Relaxed structures: Pm-3m TlBr(100) on R-3c Al2O3(0001)

6 cells of TlBr(100) on 5 of Al2O3(0001), with [001] along [10-10]; the film is strained by +4.1% and +0.1% in the plane and −1.2% along its normal. The learned potential PET-MAD placed the film on the substrate, for up to three pairs of terminations. DFT then relaxed up to 6 Å on each side of the interface, with the rest of the substrate held and the rest of the film rigid, and the same atoms of each slab alone.

The interface (80 Al, 30 Br, 120 O and 30 Tl atoms), relaxed in r2SCAN+rVV10:
260
Lattice="0 8.2256 0 -11.8726 -4.1128 0 0 0 50.4" pbc="T T F"
Al -7.123 -1.37 6.929
Al -9.498 2.742 6.929
Al -4.748 2.742 6.929
Al 0.001 2.742 6.929
Al -2.374 6.855 6.929
O -11.069 -2.845 7.121
O -8.802 -1.332 7.121
O -4.053 -1.332 7.121
O -10.998 0.062 7.121
O -6.249 0.062 7.121
O -1.5 0.062 7.121
O -8.694 1.268 7.121
O -3.945 1.268 7.121
O -11.176 2.781 7.121
O -6.427 2.781 7.121
O -1.678 2.781 7.121
O -8.623 4.175 7.121
O -3.874 4.175 7.121
O -6.32 5.381 7.121
O -1.571 5.381 7.121
Al -9.498 -2.743 8.004
Al -7.123 1.37 8.004
Al -2.374 1.37 8.004
Al -4.749 5.483 8.004
Al 0 5.483 8.004
Al -9.498 0 8.267
Al -4.749 0 8.267
Al 0 0 8.267
Al -7.123 4.112 8.267
Al -2.374 4.112 8.267
O -8.02 -2.742 9.269
O -10.239 -1.463 9.268
O -5.489 -1.463 9.268
O -7.861 0.089 9.268
O -3.112 0.089 9.268
O -10.395 1.371 9.269
O -5.646 1.371 9.269
O -0.896 1.371 9.269
O -7.864 2.649 9.268
O -3.115 2.649 9.268
O -10.235 4.202 9.268
O -5.486 4.202 9.268
O -0.737 4.202 9.268
O -3.271 5.484 9.269
O -0.74 6.762 9.268
Al -7.123 -1.372 10.143
Al -9.498 2.741 10.143
Al -4.749 2.741 10.143
Al 0 2.741 10.143
Al -2.374 6.854 10.143
Al -9.498 -2.742 10.6
Al -7.124 1.371 10.6
Al -2.375 1.371 10.6
Al -4.749 5.484 10.6
Al 0 5.484 10.6
O -11.145 -2.631 11.445
O -8.578 -1.371 11.445
O -11.145 -0.111 11.445
O -6.396 -0.111 11.445
O -1.647 -0.111 11.445
O -8.771 1.482 11.445
O -4.022 1.482 11.445
O -10.953 2.742 11.445
O -6.203 2.742 11.445
O -1.454 2.742 11.445
O -8.771 4.001 11.445
O -4.022 4.001 11.445
O -6.396 5.595 11.445
O -1.647 5.595 11.445
O -3.829 6.855 11.445
Al -9.498 0 12.283
Al -4.749 0 12.283
Al 0 0 12.283
Al -7.124 4.113 12.283
Al -2.374 4.113 12.283
Al -7.124 -1.371 12.766
Al -9.498 2.742 12.766
Al -4.749 2.742 12.766
Al 0 2.742 12.766
Al -2.374 6.855 12.766
O -10.225 -1.259 13.604
O -5.476 -1.259 13.604
O -8.044 0 13.604
O -3.295 0 13.604
O -10.225 1.26 13.604
O -5.476 1.26 13.604
O -0.727 1.259 13.604
O -7.851 2.853 13.604
O -3.102 2.853 13.604
O -10.418 4.113 13.604
O -5.669 4.113 13.604
O -0.92 4.113 13.604
O -7.851 5.372 13.604
O -3.102 5.372 13.604
O -0.727 6.966 13.604
Al -9.498 -2.742 14.442
Al -7.124 1.371 14.442
Al -2.374 1.371 14.442
Al -4.749 5.484 14.442
Al 0 5.484 14.442
Al -9.498 0 14.925
Al -4.749 0 14.925
Al 0 0 14.925
Al -7.124 4.113 14.925
Al -2.374 4.113 14.925
O -10.953 -2.742 15.763
O -8.771 -1.482 15.763
O -11.145 0.111 15.763
O -6.396 0.111 15.763
O -1.647 0.111 15.763
O -8.578 1.371 15.763
O -3.829 1.371 15.763
O -11.145 2.631 15.763
O -6.396 2.63 15.763
O -1.647 2.631 15.763
O -8.771 4.224 15.763
O -4.022 4.224 15.763
O -6.203 5.484 15.763
O -1.454 5.484 15.763
O -4.022 6.743 15.763
Al -7.124 -1.371 16.601
Al -9.498 2.742 16.601
Al -4.749 2.742 16.601
Al 0 2.742 16.601
Al -2.374 6.855 16.601
Al -9.498 -2.742 17.083
Al -7.124 1.371 17.083
Al -2.374 1.371 17.083
Al -4.749 5.484 17.083
Al 0 5.484 17.083
O -7.851 -2.631 17.921
O -10.418 -1.371 17.921
O -5.669 -1.371 17.921
O -7.851 -0.111 17.921
O -3.102 -0.111 17.921
O -10.225 1.482 17.921
O -5.476 1.482 17.921
O -0.727 1.482 17.921
O -8.044 2.742 17.921
O -3.295 2.742 17.921
O -10.225 4.001 17.921
O -5.476 4.001 17.921
O -0.727 4.001 17.921
O -3.102 5.595 17.921
O -0.92 6.855 17.921
Al -9.52 -0.023 18.775
Al -4.764 -0.028 18.77
Al -0.009 0.033 18.8
Al -7.118 4.139 18.797
Al -2.337 4.115 18.796
Al -9.502 2.735 19.125
Al -4.735 2.739 19.106
Al -7.138 -1.364 19.264
Al -0.004 2.744 19.277
Al -2.359 6.859 19.271
O -11.135 -2.846 20.085
O -8.784 -1.257 20.086
O -4.03 -1.259 20.091
O -10.968 0.024 20.078
O -6.215 0.007 20.087
O -1.452 0.016 20.108
O -8.764 1.346 20.144
O -1.657 2.845 20.101
O -8.619 4.047 20.145
O -6.405 5.369 20.082
O -1.656 5.364 20.106
O -4.028 1.368 20.175
O -11.031 2.809 20.174
O -6.274 2.809 20.167
O -3.924 4.054 20.172
Al -4.764 5.525 21.124
Al -9.54 -2.687 21.177
Al -7.124 1.326 21.166
Al -2.317 1.387 21.192
Al -0.026 5.449 21.177
Al -9.528 -0.032 21.376
Al -4.748 -0.042 21.386
Al -0.017 0.046 21.45
Al -2.333 4.113 21.45
Al -7.143 4.155 21.45
Al -4.749 2.74 21.611
Al -9.524 2.774 21.7
O -7.993 -2.745 22.24
O -10.246 -1.388 22.248
O -10.34 1.332 22.23
O -5.592 1.326 22.224
O -7.86 2.691 22.211
O -10.285 4.222 22.221
O -5.528 4.193 22.215
O -0.725 6.816 22.215
O -5.494 -1.415 22.275
O -7.935 0.066 22.253
O -3.171 0.065 22.264
O -0.853 1.369 22.312
O -3.129 2.707 22.254
O -0.778 4.176 22.298
O -3.236 5.469 22.258
Al -7.149 -1.368 22.812
Al -2.331 6.86 22.809
Al -11.847 -1.359 22.904
Tl -4.463 1.061 24.53
Tl -9.079 1.272 24.518
Tl -4.654 4.745 24.502
Br -7.035 -1.279 25.231
Br -2.337 6.93 25.224
Br -11.374 -1.193 25.272
Br -6.838 2.991 26.385
Br -10.797 3.208 26.381
Br -2.844 2.986 26.531
Tl -8.842 -2.994 27.601
Tl -0.802 5.062 27.829
Tl -0.851 0.965 28.059
Tl -4.878 1.061 28.221
Tl -8.897 1.239 28.18
Tl -4.853 4.96 28.18
Br -10.822 -1.071 30.018
Br -6.865 -1.071 30.018
Br -10.822 3.042 30.018
Br -6.865 3.042 30.018
Br -2.907 3.042 30.018
Br -2.907 7.155 30.018
Tl -8.843 0.986 31.97
Tl -4.886 0.986 31.97
Tl -0.928 0.986 31.97
Tl -8.843 5.099 31.97
Tl -4.886 5.099 31.97
Tl -0.928 5.099 31.97
Br -10.822 -1.071 33.922
Br -6.865 -1.071 33.922
Br -10.822 3.042 33.922
Br -6.865 3.042 33.922
Br -2.907 3.042 33.922
Br -2.907 7.155 33.922
Tl -8.843 0.986 35.874
Tl -4.886 0.986 35.874
Tl -0.928 0.986 35.874
Tl -8.843 5.099 35.874
Tl -4.886 5.099 35.874
Tl -0.928 5.099 35.874
Br -10.822 -1.071 37.826
Br -6.865 -1.071 37.826
Br -10.822 3.042 37.826
Br -6.865 3.042 37.826
Br -2.907 3.042 37.826
Br -2.907 7.155 37.826
Tl -4.886 0.977 39.562
Tl -8.844 5.09 39.562
Tl -0.929 5.09 39.562
Tl -8.843 0.981 40.104
Tl -0.928 0.981 40.104
Tl -4.885 5.094 40.104
Br -10.817 -1.073 41.869
Br -6.862 -1.068 41.869
Br -10.819 3.045 41.869
Br -6.86 3.04 41.869
Br -2.904 3.045 41.869
Br -2.902 7.153 41.869
Tl -4.868 0.989 43.364
Tl -8.825 5.101 43.364
Tl -0.91 5.101 43.364

The strained slab of Pm-3m TlBr(100) alone (30 Br and 30 Tl atoms), relaxed in r2SCAN+rVV10:
60
Lattice="0 8.2256 0 -11.8726 -4.1128 0 0 0 32" pbc="T T F"
Tl -8.824 0.996 6.701
Tl -0.909 0.996 6.701
Tl -4.867 5.109 6.701
Br -10.808 -1.06 8.128
Br -6.849 -1.06 8.128
Br -10.806 3.052 8.128
Br -6.85 3.053 8.128
Br -2.891 3.052 8.128
Br -2.893 7.166 8.128
Tl -4.87 0.994 9.832
Tl -8.827 5.107 9.832
Tl -0.912 5.107 9.832
Tl -8.827 0.991 10.368
Tl -0.912 0.991 10.368
Tl -4.87 5.104 10.368
Br -10.809 -1.06 12.091
Br -6.852 -1.06 12.091
Br -10.809 3.052 12.091
Br -6.852 3.052 12.091
Br -2.894 3.052 12.091
Br -2.894 7.165 12.091
Tl -8.831 0.996 14.043
Tl -4.873 0.996 14.043
Tl -0.915 0.996 14.043
Tl -8.831 5.109 14.043
Tl -4.873 5.109 14.043
Tl -0.915 5.109 14.043
Br -10.809 -1.06 15.995
Br -6.852 -1.06 15.995
Br -10.809 3.052 15.995
Br -6.852 3.052 15.995
Br -2.894 3.052 15.995
Br -2.894 7.165 15.995
Tl -8.831 0.996 17.947
Tl -4.873 0.996 17.947
Tl -0.915 0.996 17.947
Tl -8.831 5.109 17.947
Tl -4.873 5.109 17.947
Tl -0.915 5.109 17.947
Br -10.809 -1.06 19.899
Br -6.852 -1.06 19.899
Br -10.809 3.052 19.899
Br -6.852 3.052 19.899
Br -2.894 3.052 19.899
Br -2.894 7.165 19.899
Tl -4.874 0.987 21.636
Tl -8.831 5.1 21.636
Tl -0.916 5.1 21.636
Tl -8.83 0.991 22.178
Tl -0.915 0.991 22.178
Tl -4.872 5.104 22.178
Br -10.805 -1.062 23.943
Br -6.849 -1.058 23.942
Br -10.806 3.055 23.942
Br -6.847 3.05 23.943
Br -2.891 3.055 23.942
Br -2.889 7.163 23.943
Tl -4.855 0.999 25.438
Tl -8.812 5.111 25.438
Tl -0.897 5.111 25.438
